Relaxed surfaces of CoPt4Ni2Os2 (I4/mmm)

Miller indices refer to the conventional cell with roughly a = 2.7 Å, c = 33.2 Å. A slab's termination, or an adsorbate's site, needn't be the most stable one. Unless it was free, the lattice is the bulk crystal's, which may come from another functional.

A (109) slab (4 Co, 8 Ni, 8 Os and 16 Pt atoms, net moment 20.5 μB), relaxed in r2SCAN:
36
Lattice="2.7095 0 0 -1.3547 20.6706 0 0 0 21.0965" pbc="T T F"
Pt -0.002 17.948 7.189
Os 1.355 1.859 7.33
Pt 0.001 4.302 7.27
Ni 1.361 6.515 7.294
Pt 0.013 8.846 7.301
Pt -0.027 13.382 7.331
Ni 1.34 15.611 7.256
Os 1.354 20.327 7.31
Co 1.343 11.062 7.411
Os 1.355 0.264 9.384
Ni 1.348 4.959 9.378
Pt 0.003 7.223 9.449
Ni 1.347 14.019 9.413
Pt -0.005 16.298 9.396
Pt 0.002 2.692 9.527
Co 1.361 9.473 9.474
Pt 0.009 11.763 9.541
Os 1.354 18.711 9.482
Pt -0.009 5.605 11.556
Co 1.349 7.895 11.623
Pt -0.003 10.145 11.647
Pt -0.002 14.676 11.57
Os 0 19.327 11.615
Pt 0.005 1.07 11.701
Ni 1.363 3.349 11.683
Ni 1.362 12.409 11.718
Os 1.355 17.104 11.712
Co 1.366 6.306 13.685
Ni 1.37 1.757 13.84
Pt 0.027 3.986 13.765
Pt -0.013 8.522 13.795
Ni 1.348 10.853 13.803
Pt -0.001 13.066 13.827
Os 1.355 15.509 13.766
Os 0 17.712 13.787
Pt 1.357 20.091 13.908

A (109) slab with N added as an adsorbate (8 Co, 1 N, 16 Ni, 16 Os and 32 Pt atoms, net moment 41.3 μB), relaxed in r2SCAN with the first 36 atoms held:
73
Lattice="5.419 0 0 -1.3547 20.6706 0 0 0 21.0965" pbc="T T F"
Pt -0.002 17.948 5.939
Pt 2.707 17.948 5.939
Pt 0.001 4.302 6.02
Pt 2.711 4.302 6.02
Ni 1.361 6.515 6.044
Ni 4.071 6.515 6.044
Ni 1.34 15.611 6.006
Ni 4.049 15.611 6.006
Os 1.355 1.859 6.08
Os 4.064 1.859 6.08
Pt 0.013 8.846 6.051
Pt 2.722 8.846 6.051
Pt -0.027 13.382 6.081
Pt 2.683 13.382 6.081
Os 1.354 20.327 6.06
Os 4.064 20.327 6.06
Co 1.343 11.062 6.161
Co 4.053 11.062 6.161
Os 1.355 0.264 8.134
Os 4.064 0.264 8.134
Ni 1.348 4.959 8.128
Ni 4.057 4.959 8.128
Pt -0.005 16.298 8.146
Pt 2.705 16.298 8.146
Pt 0.003 7.223 8.199
Pt 2.712 7.223 8.199
Co 1.361 9.473 8.224
Co 4.07 9.473 8.224
Ni 1.347 14.019 8.163
Ni 4.056 14.019 8.163
Os 1.354 18.711 8.232
Os 4.064 18.711 8.232
Pt 0.002 2.692 8.277
Pt 2.711 2.692 8.277
Pt 0.009 11.763 8.291
Pt 2.719 11.763 8.291
Pt -0.01 5.591 10.299
Pt 2.701 5.591 10.3
Pt -0.002 14.65 10.29
Pt 0.004 1.063 10.442
Pt 2.714 1.063 10.443
Ni 1.363 3.34 10.436
Ni 4.071 3.337 10.437
Co 1.351 7.879 10.375
Co 4.059 7.88 10.375
Pt -0.001 10.126 10.395
Pt 2.708 10.137 10.401
Pt 2.707 14.653 10.356
Os 0.001 19.298 10.375
Os 2.711 19.308 10.363
Ni 1.334 12.394 10.476
Ni 4.101 12.395 10.475
Os 1.348 17.078 10.459
Os 4.074 17.078 10.459
Co 1.365 6.272 12.44
Co 4.075 6.276 12.441
Pt 0.026 3.976 12.52
Pt 2.734 3.978 12.52
Pt -0.01 8.478 12.542
Pt 2.7 8.487 12.539
Pt 2.709 12.968 12.543
Os 2.71 17.729 12.542
Os 0.002 17.801 12.525
Ni 1.368 1.755 12.585
Ni 4.078 1.759 12.584
Ni 1.338 10.789 12.564
Ni 4.073 10.789 12.563
Os 1.423 15.511 12.566
Os 3.998 15.512 12.565
Pt 0 12.971 12.652
Pt 1.361 20.112 12.658
Pt 4.063 20.112 12.658
N -0.001 14.848 13.641

A (109) slab with N added as an adsorbate (8 Co, 1 N, 16 Ni, 16 Os and 32 Pt atoms, net moment 41.2 μB), relaxed in r2SCAN with the first 36 atoms held:
73
Lattice="5.419 0 0 -1.3547 20.6706 0 0 0 21.0965" pbc="T T F"
Pt -0.002 17.948 5.939
Pt 2.707 17.948 5.939
Pt 0.001 4.302 6.02
Pt 2.711 4.302 6.02
Ni 1.361 6.515 6.044
Ni 4.071 6.515 6.044
Ni 1.34 15.611 6.006
Ni 4.049 15.611 6.006
Os 1.355 1.859 6.08
Os 4.064 1.859 6.08
Pt 0.013 8.846 6.051
Pt 2.722 8.846 6.051
Pt -0.027 13.382 6.081
Pt 2.683 13.382 6.081
Os 1.354 20.327 6.06
Os 4.064 20.327 6.06
Co 1.343 11.062 6.161
Co 4.053 11.062 6.161
Os 1.355 0.264 8.134
Os 4.064 0.264 8.134
Ni 1.348 4.959 8.128
Ni 4.057 4.959 8.128
Pt -0.005 16.298 8.146
Pt 2.705 16.298 8.146
Pt 0.003 7.223 8.199
Pt 2.712 7.223 8.199
Co 1.361 9.473 8.224
Co 4.07 9.473 8.224
Ni 1.347 14.019 8.163
Ni 4.056 14.019 8.163
Os 1.354 18.711 8.232
Os 4.064 18.711 8.232
Pt 0.002 2.692 8.277
Pt 2.711 2.692 8.277
Pt 0.009 11.763 8.291
Pt 2.719 11.763 8.291
Pt -0.01 5.598 10.303
Pt 2.703 5.599 10.302
Pt -0.002 14.671 10.327
Pt 2.708 14.665 10.301
Os 0.001 19.339 10.338
Ni 1.36 3.348 10.436
Ni 4.071 3.348 10.434
Co 1.35 7.887 10.375
Co 4.06 7.888 10.376
Pt 0 10.141 10.399
Pt 2.709 10.142 10.4
Os 1.342 17.106 10.45
Os 4.078 17.106 10.45
Os 2.71 19.332 10.363
Pt 0.003 1.074 10.452
Pt 2.713 1.074 10.451
Ni 1.364 12.407 10.452
Ni 4.07 12.407 10.451
Co 1.365 6.295 12.425
Pt 0.017 3.974 12.52
Pt 2.734 3.989 12.519
Co 4.073 6.289 12.456
Pt -0.009 8.497 12.545
Pt 2.703 8.515 12.544
Pt 0 13.001 12.535
Pt 2.71 13.086 12.541
Os 2.711 17.759 12.507
Ni 1.37 1.756 12.59
Ni 4.071 1.75 12.592
Ni 1.366 10.833 12.559
Ni 4.046 10.83 12.559
Os 1.412 15.508 12.601
Os 4.009 15.506 12.6
Os 0 17.716 12.62
Pt 1.354 20.085 12.651
Pt 4.069 20.081 12.652
N 0.001 16.121 13.818

A (109) slab with O added as an adsorbate (8 Co, 16 Ni, 1 O, 16 Os and 32 Pt atoms, net moment 41.3 μB), relaxed in r2SCAN with the first 36 atoms held:
73
Lattice="5.419 0 0 -1.3547 20.6706 0 0 0 21.0965" pbc="T T F"
Pt -0.002 17.948 5.939
Pt 2.707 17.948 5.939
Pt 0.001 4.302 6.02
Pt 2.711 4.302 6.02
Ni 1.361 6.515 6.044
Ni 4.071 6.515 6.044
Ni 1.34 15.611 6.006
Ni 4.049 15.611 6.006
Os 1.355 1.859 6.08
Os 4.064 1.859 6.08
Pt 0.013 8.846 6.051
Pt 2.722 8.846 6.051
Pt -0.027 13.382 6.081
Pt 2.683 13.382 6.081
Os 1.354 20.327 6.06
Os 4.064 20.327 6.06
Co 1.343 11.062 6.161
Co 4.053 11.062 6.161
Os 1.355 0.264 8.134
Os 4.064 0.264 8.134
Ni 1.348 4.959 8.128
Ni 4.057 4.959 8.128
Pt -0.005 16.298 8.146
Pt 2.705 16.298 8.146
Pt 0.003 7.223 8.199
Pt 2.712 7.223 8.199
Co 1.361 9.473 8.224
Co 4.07 9.473 8.224
Ni 1.347 14.019 8.163
Ni 4.056 14.019 8.163
Os 1.354 18.711 8.232
Os 4.064 18.711 8.232
Pt 0.002 2.692 8.277
Pt 2.711 2.692 8.277
Pt 0.009 11.763 8.291
Pt 2.719 11.763 8.291
Pt -0.01 5.596 10.303
Pt 2.703 5.598 10.301
Pt -0.002 14.668 10.325
Pt 2.708 14.668 10.318
Pt 0.005 1.068 10.449
Pt 2.712 1.068 10.448
Ni 1.36 3.345 10.436
Ni 4.072 3.345 10.435
Co 1.351 7.886 10.376
Co 4.059 7.886 10.377
Pt -0.001 10.137 10.4
Pt 2.709 10.141 10.401
Os 1.352 17.098 10.447
Os 4.068 17.098 10.447
Os 0 19.318 10.37
Os 2.71 19.325 10.363
Ni 1.358 12.403 10.453
Ni 4.075 12.403 10.453
Co 1.365 6.297 12.419
Pt 0.018 3.973 12.519
Pt 2.735 3.986 12.517
Co 4.072 6.289 12.459
Pt -0.011 8.496 12.546
Pt 2.702 8.515 12.546
Pt 0 13.012 12.543
Pt 2.71 13.068 12.542
Os 2.711 17.78 12.513
Ni 4.073 1.747 12.592
Ni 1.369 1.76 12.588
Ni 1.36 10.833 12.563
Ni 4.052 10.831 12.563
Os 1.425 15.508 12.57
Os 3.996 15.506 12.569
Os 0.001 17.684 12.566
Pt 1.355 20.09 12.651
Pt 4.068 20.087 12.652
O 0 16.129 13.901

A (109) slab with O added as an adsorbate (8 Co, 16 Ni, 1 O, 16 Os and 32 Pt atoms, net moment 41.5 μB), relaxed in r2SCAN with the first 36 atoms held:
73
Lattice="5.419 0 0 -1.3547 20.6706 0 0 0 21.0965" pbc="T T F"
Pt -0.002 17.948 5.939
Pt 2.707 17.948 5.939
Pt 0.001 4.302 6.02
Pt 2.711 4.302 6.02
Ni 1.361 6.515 6.044
Ni 4.071 6.515 6.044
Ni 1.34 15.611 6.006
Ni 4.049 15.611 6.006
Os 1.355 1.859 6.08
Os 4.064 1.859 6.08
Pt 0.013 8.846 6.051
Pt 2.722 8.846 6.051
Pt -0.027 13.382 6.081
Pt 2.683 13.382 6.081
Os 1.354 20.327 6.06
Os 4.064 20.327 6.06
Co 1.343 11.062 6.161
Co 4.053 11.062 6.161
Os 1.355 0.264 8.134
Os 4.064 0.264 8.134
Ni 1.348 4.959 8.128
Ni 4.057 4.959 8.128
Pt -0.005 16.298 8.146
Pt 2.705 16.298 8.146
Pt 0.003 7.223 8.199
Pt 2.712 7.223 8.199
Co 1.361 9.473 8.224
Co 4.07 9.473 8.224
Ni 1.347 14.019 8.163
Ni 4.056 14.019 8.163
Os 1.354 18.711 8.232
Os 4.064 18.711 8.232
Pt 0.002 2.692 8.277
Pt 2.711 2.692 8.277
Pt 0.009 11.763 8.291
Pt 2.719 11.763 8.291
Pt 0.003 5.59 10.298
Pt 2.707 5.591 10.298
Pt -0.003 14.657 10.322
Pt -0.003 1.071 10.445
Pt 2.707 1.072 10.445
Ni 1.35 3.343 10.437
Ni 4.061 3.344 10.437
Co 1.36 7.877 10.378
Co 4.065 7.872 10.379
Pt 0.004 10.118 10.388
Pt 2.715 10.135 10.399
Pt 2.706 14.691 10.384
Os 1.344 17.098 10.45
Os 4.072 17.099 10.45
Os -0.001 19.32 10.357
Os 2.708 19.326 10.36
Ni 1.346 12.395 10.454
Ni 4.089 12.396 10.453
Co 4.055 6.28 12.423
Pt -0.008 3.979 12.521
Pt 2.693 3.988 12.521
Co 1.349 6.271 12.473
Pt 0.007 8.472 12.541
Pt 2.713 8.49 12.54
Pt 2.709 13.006 12.537
Os 2.707 17.731 12.526
Os -0.001 17.809 12.514
Ni 1.349 1.762 12.586
Ni 4.054 1.766 12.586
Ni 1.367 10.783 12.558
Ni 4.058 10.787 12.557
Pt -0.002 12.922 12.564
Os 1.423 15.55 12.6
Os 3.994 15.551 12.601
Pt 1.358 20.12 12.659
Pt 4.057 20.12 12.658
O -0.001 15.038 13.818
